Crystal record: Ru2CuAl3 (Cmmm)

This crystal was modelled from Ru2PtAl3 (Cmmm; itself a constructed crystal) by replacing Pt by Cu.

We optimised the atoms and lattice with plane-wave r2SCAN in our DFT code, keeping the symmetry. For comparison we relaxed it with PBEsol (our DFT code).

Computing times, on virtual CPUs of a shared AMD EPYC server
Method | k-points | One run
r2SCAN (our DFT code) | 10×10×13 | 57 s on 1 CPU
PBEsol (our DFT code) | 10×10×13 | 44 s on 1 CPU
mBEEF (VASP) | 10×10×13 | not given
rSCAN (VASP) | 10×10×13 | not given
HSE06 (our DFT code) | 8×8×11 | 42 s on 6 CPUs
HISS+SOC (our DFT code) | 8×8×11 | 2 min on 16 CPUs
One run is the wall time to compute the 6-atom cell from scratch, at fixed geometry with those k-points, plus any analysis of its bands, orbitals and charges, which differs between methods.

The plasma energy is the unscreened one, from the bands' slopes on the Fermi surface, which was sampled on a fine grid of its own, and not on the k-mesh. It is not the plasmon's energy, which is shifted by transitions between bands. Among metals that have been measured, Drude fits to optical data mostly come within 10% of such values for simple and noble metals. They are up to about 40% lower for transition metals and their compounds, and lower still for strongly correlated ones. The mean over directions is a root mean square. The resistivity is only the part that phonons cause in a perfect, ordered crystal, by the Boltzmann equation with harmonic phonons and no thermal expansion. In tests, half of 74 compounds measured 1.1 to 2 times r2SCAN's value, or 1.2 to 2.1 times PBEsol's, in part from their defects. A quarter measured more, carbides often several times as much, and a few about a third less than was computed. The mean over directions is the inverse of the mean conductivity, and is near a polycrystal's value.

Formation energy (eV/atom): r2SCAN gives −0.670, PBEsol gives −0.596
Volume per atom (Å³): r2SCAN gives 13.11, PBEsol gives 13.04
Resistivity from phonons at 300 K (mean over directions), in μΩ cm: r2SCAN gives 14.41, PBEsol gives 13.92
Drude plasma energy (mean over directions), in eV: r2SCAN gives 4.47, PBEsol gives 4.45

It has no band gap in r2SCAN. It has none in HSE06 or HISS+SOC either.

At 0 K, r2SCAN finds no imaginary vibration in a supercell of 216 atoms.

Orthorhombic, Cmmm (No. 65), with a = 4.126 Å, b = 12.496 Å, c = 3.050 Å
Al 2c (0, 1/2, 1/2), 4j (0, 0.1734, 1/2)
Ru 4i (0, 0.3410, 0)
Cu 2a (0, 0, 0)